Relaxed structures from a DFT study of an O vacancy in a stack of orthorhombic Hf0.5Zr0.5O2 between TiN(111) electrodes

They can include metastable forms and reference structures, such as a clean host or a free molecule. Learned potentials proposed many of the starting structures, and made any amorphous part.

A periodic cell (Hf36N60O143Ti80Zr36, net moment 1 μB), relaxed in r2SCAN:
355
Lattice="15.1531 0 0 0 10.5307 0 -2.4378 1.1262 24.9902" pbc="T T T"
Ti 11.767 0.078 0
Ti 5.641 0.178 -0.002
Ti 8.739 0.154 0.004
Ti 1.084 2.742 0.043
Ti 10.153 2.761 0.016
Ti 4.075 2.851 0.025
Ti 1.088 8.015 0.046
Ti 4.097 8.1 0.017
Ti 10.232 8.083 -0.001
Ti 2.662 0.167 0.09
Ti 2.642 5.423 0.076
N 10.213 6.294 1.001
N 1.104 1.013 1.149
N 10.248 1.018 1.088
N 13.248 1.047 1.098
N 4.14 1.08 1.129
N 7.176 1.082 1.051
N 2.589 3.666 1.146
N 5.636 3.705 1.074
N 8.684 3.691 1.064
N 11.714 3.661 1.069
N 14.738 3.663 1.108
N 1.106 6.286 1.148
N 4.133 6.333 1.121
N 7.167 6.343 1.061
N 13.234 6.293 1.073
N 2.589 8.938 1.142
N 8.691 8.938 1.061
N 11.738 8.912 1.097
N 14.749 8.932 1.128
N 5.644 8.977 1.093
Ti 8.679 7.192 2.232
Ti 2.611 1.937 2.337
Ti 5.649 1.938 2.28
Ti 8.681 1.924 2.265
Ti 11.735 1.926 2.276
Ti 14.738 1.913 2.33
Ti 1.105 4.548 2.337
Ti 7.164 4.55 2.253
Ti 13.238 4.532 2.281
Ti 4.142 4.563 2.33
Ti 10.21 4.572 2.251
Ti 2.612 7.208 2.348
Ti 5.645 7.216 2.28
Ti 11.729 7.191 2.262
Ti 14.733 7.169 2.323
Ti 1.092 9.822 2.34
Ti 4.138 9.823 2.324
Ti 7.182 9.817 2.265
Ti 10.214 9.832 2.299
Ti 13.24 9.795 2.298
N 5.655 0.198 3.52
N 8.7 0.176 3.502
N 11.726 0.164 3.535
N 7.178 2.814 3.498
N 10.211 2.802 3.512
N 13.227 2.798 3.547
N 8.707 5.436 3.486
N 11.718 5.428 3.515
N 5.657 5.46 3.518
N 7.173 8.066 3.507
N 10.211 8.057 3.505
N 14.737 0.167 3.575
N 1.092 2.795 3.582
N 4.127 2.807 3.555
N 2.609 5.425 3.581
N 14.732 5.426 3.564
N 1.092 8.062 3.58
N 4.149 8.051 3.571
N 13.223 8.057 3.552
N 2.61 10.69 3.576
Ti 7.234 6.267 4.635
Ti 7.192 1.034 4.716
Ti 8.708 3.69 4.725
Ti 10.205 6.333 4.746
Ti 5.664 9.023 4.668
Ti 8.689 8.953 4.716
Ti 4.117 1.046 4.789
Ti 13.203 1.022 4.809
Ti 10.208 1.061 4.755
Ti -0.429 3.68 4.792
Ti 2.62 3.685 4.829
Ti 5.645 3.683 4.755
Ti 11.712 3.672 4.782
Ti 1.109 6.305 4.841
Ti 4.076 6.25 4.751
Ti 13.198 6.285 4.788
Ti -0.419 8.946 4.801
Ti 2.651 8.938 4.834
Ti 11.703 8.941 4.798
Ti 1.11 1.031 4.85
N 5.697 1.937 5.932
N 8.698 1.915 5.931
N 7.179 4.571 5.866
N 8.684 7.189 5.909
N 10.186 9.807 5.937
N 7.175 9.852 5.897
N -0.438 1.916 6.011
N 2.634 1.887 6.024
N 11.715 1.95 5.972
N 4.152 4.524 5.989
N 10.188 4.539 5.952
N 1.103 4.56 6.013
N 13.172 4.589 6.009
N -0.444 7.181 6.001
N 2.641 7.163 5.998
N 11.707 7.212 5.972
N 1.093 9.818 6.014
N 4.166 9.803 5.955
N 13.168 9.851 6.016
Ti 7.222 2.861 7.007
Ti 5.739 5.418 7.048
Ti 7.23 8.114 7.044
Ti 5.64 10.719 7.009
Ti 10.21 2.749 7.122
Ti 1.089 2.81 7.147
Ti 4.212 2.783 7.133
Ti 13.247 2.865 7.105
Ti -0.466 5.416 7.121
Ti 8.607 5.436 7.07
Ti 11.608 5.496 7.087
Ti 10.186 8.025 7.11
Ti 1.088 8.075 7.149
Ti 4.197 8.077 7.145
Ti 13.239 8.123 7.097
Ti -0.494 10.688 7.141
Ti 8.687 10.672 7.056
Ti 11.608 10.772 7.107
Ti 2.678 5.393 7.17
Ti 2.683 10.587 7.198
N 7.074 6.369 8.14
O 5.795 9.003 8.114
O 5.836 3.639 8.187
O 1.223 1.105 8.352
O -0.562 3.52 8.449
O 8.707 3.609 8.428
O 1.16 6.392 8.367
O 4.244 0.94 8.475
O 9.934 1.024 8.484
O 9.968 6.273 8.463
O -0.589 8.764 8.452
O 8.697 8.85 8.453
Zr 2.688 2.267 9.547
Zr 10.452 4.481 9.586
Zr 0.736 4.73 9.582
Zr 2.623 7.565 9.567
Zr 10.443 9.764 9.583
Zr 0.694 10 9.586
Zr 8.094 1.858 9.726
Zr 8.101 7.089 9.713
Zr 13.127 1.727 9.831
Zr 4.984 4.46 9.844
Zr 13.111 7.04 9.834
Zr 4.86 9.668 9.798
O 6.661 0.601 10.607
O 6.666 3.183 10.726
O 11.744 3.207 10.704
O 6.603 8.455 10.706
O 11.719 8.472 10.705
O 11.711 0.568 10.818
O 6.661 5.839 10.752
O 11.72 5.837 10.798
O 1.778 0.734 11.005
O 1.403 3.285 10.98
O -0.804 5.573 11.044
O 1.774 5.992 11.027
O 1.323 8.567 11.02
O 9.174 0.515 11.075
O 4.035 2.934 11.134
O 9.213 3.129 11.116
O 9.194 5.759 11.083
O -0.812 10.822 11.089
O 3.959 8.181 11.238
O 9.185 8.4 11.201
O -1.097 2.821 11.432
O 14.006 8.066 11.485
O 4.375 5.455 11.628
O 4.381 10.726 11.594
Hf 7.744 9.741 11.933
Hf 5.543 1.813 12.004
Hf 10.577 1.85 12.047
Hf 12.913 4.423 12.033
Hf 7.77 4.487 11.976
Hf 5.523 7.094 12.025
Hf 10.575 7.113 12.052
Hf 12.894 9.689 12.061
Hf 0.488 1.805 12.208
Hf 2.715 4.46 12.175
Hf 0.476 7.069 12.219
Hf 2.709 9.715 12.157
O 6.9 0.674 13.236
O 11.903 0.629 13.318
O 6.471 3.306 13.263
O 11.528 3.272 13.283
O 6.901 5.939 13.29
O 11.912 5.892 13.303
O 11.513 8.538 13.295
O 6.466 8.577 13.26
O 1.44 3.177 13.475
O 1.776 5.805 13.5
O 1.433 8.442 13.493
O 1.776 11.078 13.492
O 9.531 1.369 13.79
O 8.868 3.996 13.755
O 9.536 6.63 13.799
O 8.84 9.278 13.773
O -0.601 1.29 13.922
O 4.541 1.417 13.907
O -1.247 3.98 13.862
O 3.788 3.959 13.925
O -0.601 6.551 13.936
O 4.538 6.684 13.938
O 3.781 9.236 13.938
O -1.258 9.252 13.886
Zr 7.843 2.246 14.565
Zr 12.898 2.212 14.622
Zr 10.524 4.849 14.592
Zr 5.469 4.877 14.568
Zr 7.841 7.515 14.566
Zr 12.898 7.484 14.623
Zr 5.463 10.139 14.555
Zr 10.501 10.113 14.597
Zr 2.847 2.175 14.73
Zr 2.84 7.448 14.737
Zr 0.4 4.799 14.763
Zr 0.406 10.07 14.757
O 6.494 3.495 15.849
O 6.483 8.758 15.85
O 6.872 0.85 15.851
O 11.887 0.855 15.901
O 11.531 3.484 15.876
O 6.878 6.113 15.87
O 11.891 6.118 15.889
O 11.524 8.751 15.878
O 1.773 0.866 16.014
O 1.441 3.487 16.036
O 1.773 6.133 16.02
O 1.433 8.757 16.045
O 8.884 2.823 16.346
O 8.88 8.088 16.348
O -1.218 2.811 16.407
O 4.45 5.436 16.369
O 9.51 5.435 16.378
O -1.227 8.07 16.42
O 4.448 10.707 16.36
O 9.499 10.71 16.381
O 3.838 2.817 16.454
O -0.613 5.442 16.5
O 3.831 8.085 16.462
O -0.616 10.71 16.496
Hf 5.515 1.898 17.105
Hf 10.522 1.904 17.142
Hf 7.841 4.527 17.132
Hf 5.51 7.163 17.103
Hf 10.526 7.171 17.129
Hf 7.831 9.797 17.127
Hf 2.814 4.547 17.224
Hf 12.869 4.523 17.171
Hf 2.816 9.812 17.223
Hf 12.865 9.791 17.173
Hf 0.426 1.901 17.264
Hf 0.425 7.168 17.272
O 6.51 3.238 18.406
O 11.514 3.271 18.437
O 6.839 5.882 18.434
O 11.868 5.903 18.443
O 6.495 8.509 18.42
O 11.511 8.53 18.435
O 6.836 11.149 18.439
O 1.752 5.821 18.528
O 1.755 11.091 18.523
O 11.86 11.162 18.458
O 1.445 3.194 18.592
O 1.448 8.46 18.599
O 4.447 1.352 18.79
O 4.443 6.62 18.781
O 9.482 1.392 18.886
O -1.258 3.986 18.918
O 3.834 3.963 18.928
O 8.844 4 18.926
O 9.482 6.639 18.866
O 3.833 9.236 18.933
O -1.257 9.255 18.92
O 8.841 9.271 18.892
O -0.615 1.354 19.012
O -0.614 6.62 19.017
Zr 7.842 2.231 19.743
Zr 12.871 2.247 19.725
Zr 5.46 4.873 19.669
Zr 10.488 4.897 19.697
Zr 7.845 7.48 19.703
Zr 12.867 7.518 19.722
Zr 5.449 10.149 19.684
Zr 10.472 10.152 19.711
Zr 2.883 2.165 19.776
Zr 0.387 4.816 19.795
Zr 2.897 7.432 19.782
Zr 0.392 10.08 19.791
O 1.706 0.955 21.045
O 6.433 3.551 21.004
O 11.417 3.546 21.06
O 4.206 5.775 21.114
O 1.712 6.218 21.057
O 6.772 6.155 21.096
O 11.886 6.176 21.066
O 6.428 8.79 21.064
O 11.445 8.821 21.056
O 4.188 11.037 21.128
O 6.741 11.431 21.099
O 11.906 11.446 21.093
O 1.408 3.594 21.244
O 1.402 8.858 21.248
O 8.925 8.205 21.333
O -1.261 2.975 21.414
O 3.868 3.087 21.434
O 9.406 5.625 21.378
O -1.252 8.238 21.413
O 3.865 8.34 21.438
O 9.419 10.914 21.368
O 8.849 2.93 21.477
O -0.712 5.523 21.492
O -0.698 10.791 21.494
Hf 7.894 9.803 22.121
Hf 0.287 1.942 22.18
Hf 5.333 1.994 22.214
Hf 7.88 4.624 22.168
Hf 2.851 4.741 22.235
Hf 0.28 7.19 22.194
Hf 5.353 7.227 22.217
Hf 2.836 9.971 22.227
Hf 10.49 2.013 22.269
Hf 12.795 4.64 22.277
Hf 10.473 7.263 22.278
Hf 12.818 9.89 22.262
O 12.205 3.038 23.627
O 4.594 5.683 23.612
O 11.079 5.652 23.591
O 12.221 8.309 23.628
O 10.977 10.947 23.627
O 4.724 11.064 23.645
O 6.338 3.044 23.669
O 1.624 5.745 23.669
O 1.629 11.029 23.662
O 7.763 10.996 23.771
O 0.2 3.044 23.862
O 0.21 8.327 23.861
Ti 10.781 3.925 24.923
Ti 4.73 4.014 24.921
Ti 9.318 6.5 24.919
Ti 6.196 6.573 24.921
Ti 10.838 9.206 24.937
Ti 4.673 9.274 24.921
Ti 12.323 1.295 24.97
Ti 3.224 6.599 24.964
Ti 12.337 6.562 24.957

A periodic cell (Hf36N60O143Ti80Zr36, net moment 0.1 μB), relaxed in r2SCAN:
355
Lattice="15.1531 0 0 0 10.5307 0 -2.4378 1.1262 24.9902" pbc="T T T"
Ti 8.815 0.164 0
Ti 1.158 2.771 0.021
Ti 10.215 2.774 0.022
Ti 4.142 2.856 0.018
Ti 1.163 8.04 0.024
Ti 4.156 8.12 0.015
Ti 10.302 8.102 0.008
Ti 2.741 0.189 0.066
Ti 2.731 5.449 0.061
N 7.247 1.103 1.05
N 10.285 6.313 1.006
N 1.175 1.04 1.123
N 10.318 1.036 1.086
N 4.218 1.099 1.117
N 13.317 1.063 1.087
N 2.662 3.695 1.126
N 5.71 3.738 1.071
N 8.754 3.713 1.069
N 11.783 3.674 1.064
N 14.802 3.682 1.086
N 1.179 6.308 1.126
N 13.302 6.309 1.068
N 4.21 6.356 1.118
N 7.241 6.359 1.07
N 11.808 8.928 1.097
N 2.665 8.961 1.132
N 5.719 8.996 1.087
N 8.762 8.956 1.075
N 14.817 8.953 1.11
Ti 10.276 4.594 2.246
Ti 8.752 7.204 2.242
Ti 11.804 1.944 2.269
Ti 14.806 1.931 2.308
Ti 2.681 1.967 2.317
Ti 5.716 1.965 2.263
Ti 8.751 1.952 2.267
Ti 1.179 4.572 2.315
Ti 4.205 4.596 2.321
Ti 7.249 4.571 2.264
Ti 13.31 4.55 2.264
Ti 2.684 7.226 2.325
Ti 5.725 7.235 2.261
Ti 11.796 7.205 2.267
Ti 14.806 7.184 2.31
Ti 1.168 9.839 2.317
Ti 7.252 9.846 2.263
Ti 13.31 9.814 2.288
Ti 4.216 9.862 2.307
Ti 10.283 9.853 2.296
N 5.728 0.219 3.507
N 8.767 0.198 3.501
N 11.795 0.181 3.53
N 4.199 2.835 3.542
N 7.242 2.839 3.498
N 10.278 2.822 3.506
N 13.298 2.819 3.535
N -0.341 5.447 3.545
N 11.793 5.443 3.506
N 5.728 5.476 3.514
N 8.763 5.458 3.497
N 4.204 8.092 3.54
N 7.258 8.091 3.498
N 10.288 8.073 3.505
N 13.299 8.075 3.539
N -0.347 0.187 3.553
N 2.681 0.188 3.553
N 1.162 2.821 3.558
N 2.684 5.453 3.564
N 1.168 8.087 3.562
Ti 7.263 1.073 4.705
Ti 10.278 1.085 4.745
Ti 8.772 3.703 4.723
Ti 7.233 6.329 4.733
Ti 5.737 8.978 4.729
Ti 8.789 8.964 4.717
Ti 13.278 1.04 4.791
Ti 1.176 1.064 4.81
Ti 4.19 1.075 4.757
Ti -0.357 3.708 4.771
Ti 2.69 3.711 4.814
Ti 5.717 3.713 4.758
Ti 11.771 3.688 4.771
Ti 1.194 6.339 4.819
Ti 4.196 6.329 4.796
Ti 10.275 6.34 4.752
Ti 13.289 6.313 4.775
Ti 11.785 8.949 4.789
Ti -0.346 8.973 4.782
Ti 2.696 8.97 4.814
N 5.746 1.963 5.923
N 8.758 1.955 5.919
N 10.256 4.55 5.945
N 7.25 4.603 5.908
N 5.752 7.235 5.905
N 8.779 7.185 5.927
N 10.27 9.828 5.947
N 4.238 9.863 5.927
N 7.256 9.896 5.879
N -0.371 1.939 5.986
N 2.688 1.926 5.986
N 11.782 1.96 5.96
N 1.172 4.594 5.992
N 4.209 4.569 5.991
N 13.257 4.592 5.981
N -0.353 7.204 5.993
N 2.712 7.198 6.01
N 11.797 7.216 5.96
N 1.157 9.838 5.985
N 13.241 9.866 6.001
Ti 7.266 2.875 7.027
Ti 7.355 8.167 6.972
Ti 8.766 10.712 7.033
Ti 5.726 10.757 7.021
Ti 1.134 2.842 7.127
Ti 4.246 2.809 7.111
Ti 10.257 2.752 7.107
Ti 13.316 2.876 7.09
Ti -0.393 5.427 7.113
Ti 5.749 5.425 7.056
Ti 8.766 5.408 7.08
Ti 11.717 5.507 7.053
Ti 10.282 7.995 7.114
Ti 1.166 8.068 7.134
Ti 4.287 8.138 7.055
Ti 13.339 8.134 7.079
Ti -0.403 10.697 7.101
Ti 2.711 10.676 7.117
Ti 11.69 10.791 7.085
Ti 2.699 5.425 7.167
O 5.822 3.617 8.226
O 5.945 9.089 8.168
O 1.21 1.124 8.339
O 8.81 8.976 8.294
O 4.247 1.104 8.409
O -0.516 3.541 8.426
O 8.745 3.651 8.444
O 10.194 6.198 8.355
O 1.311 6.442 8.409
O -0.489 8.785 8.44
O 10.009 0.989 8.489
Zr 6.114 7.233 9.269
Zr 2.639 2.265 9.562
Zr 0.77 4.757 9.57
Zr 0.791 9.973 9.586
Zr 10.337 4.548 9.67
Zr 10.241 9.706 9.662
Zr 4.781 9.989 9.705
Zr 8.022 1.895 9.762
Zr 2.902 7.431 9.786
Zr 13.059 1.771 9.858
Zr 13.111 7.065 9.851
Zr 5.076 4.5 9.951
O 6.582 0.646 10.613
O 11.694 3.234 10.686
O 11.665 8.48 10.665
O 11.653 0.568 10.783
O 6.657 3.188 10.79
O 6.642 5.84 10.767
O 11.738 5.863 10.755
O 1.295 8.495 10.937
O 6.232 8.596 10.876
O 9.08 0.526 11.048
O 1.76 0.72 11
O 1.374 3.278 10.974
O -0.805 5.588 11.036
O -0.849 10.836 10.994
O 3.972 2.846 11.142
O 9.18 3.116 11.093
O 1.81 5.912 11.069
O 9.123 8.479 11.195
O 9.288 5.631 11.27
O 14.016 2.84 11.403
O 13.976 8.085 11.475
O 4.384 10.631 11.703
O 3.55 7.819 11.892
Hf 7.632 9.69 11.95
Hf 10.518 1.848 12.043
Hf 7.742 4.544 12.012
Hf 12.873 4.452 12.031
O 4.552 5.146 12.031
Hf 10.445 7.134 11.991
Hf 12.839 9.695 12.038
Hf 5.489 1.809 12.068
Hf 0.448 1.793 12.184
Hf 0.465 7.05 12.198
Hf 5.368 7.041 12.168
Hf 2.687 9.654 12.192
Hf 2.698 4.409 12.256
O 11.848 0.635 13.285
O 6.851 0.65 13.256
O 6.424 3.275 13.308
O 11.479 3.277 13.253
O 6.876 5.931 13.338
O 11.859 5.905 13.27
O 6.402 8.547 13.339
O 11.449 8.557 13.256
O 1.378 3.164 13.462
O 1.732 5.812 13.508
O 1.295 8.474 13.485
O 1.708 11.082 13.479
O 9.479 1.358 13.77
O 8.812 3.975 13.797
O 9.506 6.66 13.842
O 8.761 9.266 13.798
O -0.673 1.278 13.874
O -1.305 3.972 13.854
O -0.659 6.541 13.902
O -1.349 9.256 13.877
O 4.496 1.42 13.963
O 3.639 3.938 14.116
O 3.652 9.296 14.107
O 4.545 6.687 14.185
Zr 7.784 2.221 14.582
Zr 12.829 2.2 14.601
Zr 5.403 4.832 14.575
Zr 10.471 4.864 14.562
Zr 7.781 7.485 14.601
Zr 12.823 7.473 14.576
Zr 5.412 10.117 14.593
Zr 10.437 10.093 14.57
Zr 2.757 7.466 14.718
Zr 0.338 10.055 14.73
Zr 2.766 2.128 14.759
Zr 0.347 4.792 14.754
O 6.805 0.816 15.865
O 11.82 0.831 15.869
O 6.416 3.451 15.866
O 11.454 3.463 15.85
O 6.828 6.065 15.896
O 11.843 6.096 15.867
O 6.407 8.726 15.891
O 11.445 8.72 15.855
O 1.694 0.816 16.013
O 1.349 3.444 16.024
O 1.723 6.1 16.005
O 1.348 8.722 16.024
O -1.301 2.787 16.398
O 8.804 2.793 16.375
O 9.461 5.411 16.386
O -1.302 8.048 16.4
O 8.803 8.063 16.398
O 4.408 10.666 16.436
O 9.436 10.687 16.375
O 3.72 2.732 16.542
O 4.443 5.343 16.495
O -0.67 5.42 16.485
O 3.714 8.021 16.535
O -0.692 10.697 16.478
Hf 5.446 1.874 17.126
Hf 10.459 1.88 17.124
Hf 7.772 4.511 17.127
Hf 12.795 4.508 17.141
Hf 5.43 7.125 17.104
Hf 10.466 7.143 17.118
Hf 7.765 9.776 17.138
Hf 12.794 9.767 17.139
Hf 0.351 1.88 17.244
Hf 2.747 4.507 17.217
Hf 0.36 7.15 17.236
Hf 2.743 9.774 17.217
O 6.436 3.239 18.411
O 11.441 3.265 18.421
O 6.795 5.878 18.447
O 11.81 5.891 18.423
O 6.416 8.502 18.437
O 11.441 8.522 18.424
O 6.785 11.146 18.449
O 11.805 11.154 18.428
O 1.698 5.822 18.511
O 1.697 11.092 18.511
O 1.361 3.19 18.573
O 1.366 8.459 18.567
O 4.422 1.36 18.869
O 9.434 1.373 18.893
O -1.33 3.978 18.899
O 8.775 3.986 18.939
O 4.417 6.635 18.856
O 9.436 6.626 18.887
O -1.331 9.245 18.9
O 8.768 9.261 18.919
O -0.676 1.342 19.003
O 3.732 3.968 18.974
O -0.672 6.61 18.998
O 3.735 9.248 18.972
Zr 7.772 2.215 19.721
Zr 12.807 2.24 19.696
Zr 5.399 4.86 19.659
Zr 10.428 4.88 19.681
Zr 7.771 7.464 19.694
Zr 12.808 7.506 19.698
Zr 5.39 10.129 19.691
Zr 10.425 10.136 19.689
Zr 2.798 2.16 19.756
Zr 0.322 4.808 19.761
Zr 2.804 7.425 19.752
Zr 0.322 10.071 19.76
O 6.366 3.522 20.992
O 1.652 6.19 21.044
O 11.83 6.155 21.037
O 1.648 11.457 21.037
O 11.361 3.523 21.062
O 6.728 6.126 21.107
O 6.361 8.768 21.078
O 11.386 8.796 21.063
O 6.712 11.407 21.106
O 11.856 11.427 21.053
O 1.35 3.566 21.2
O 4.18 5.691 21.179
O 1.34 8.825 21.193
O 4.177 10.959 21.209
O 8.85 8.17 21.348
O -1.309 2.958 21.389
O 9.362 5.58 21.399
O -1.303 8.221 21.391
O 3.777 8.259 21.446
O 9.393 10.871 21.378
O 8.785 2.889 21.474
O 3.785 3.002 21.455
O -0.763 5.505 21.473
O -0.75 10.766 21.48
Hf 7.844 9.787 22.122
Hf 0.223 1.924 22.158
Hf 5.31 1.989 22.219
Hf 10.434 1.976 22.233
Hf 7.818 4.572 22.169
Hf 2.779 4.677 22.197
Hf 0.22 7.179 22.167
Hf 5.299 7.206 22.21
Hf 10.407 7.224 22.236
Hf 2.764 9.919 22.188
Hf 12.749 4.63 22.261
Hf 12.762 9.885 22.254
O 6.403 3.072 23.639
O 12.265 3.057 23.637
O 11.105 5.663 23.586
O 12.298 8.329 23.646
O 11.034 10.941 23.604
O 4.731 5.721 23.658
O 1.7 5.752 23.674
O 1.697 11.026 23.665
O 4.848 11.088 23.694
O 0.272 3.065 23.828
O 0.284 8.338 23.831
O 7.838 10.999 23.771
Ti 12.39 1.321 24.946
Ti 10.843 3.938 24.913
Ti 4.804 4.04 24.912
Ti 9.384 6.518 24.927
Ti 6.265 6.593 24.943
Ti 12.41 6.592 24.934
Ti 10.908 9.209 24.935
Ti 4.761 9.306 24.918
Ti 9.401 1.218 24.986
Ti 3.283 1.316 24.977
Ti 3.299 6.615 24.962
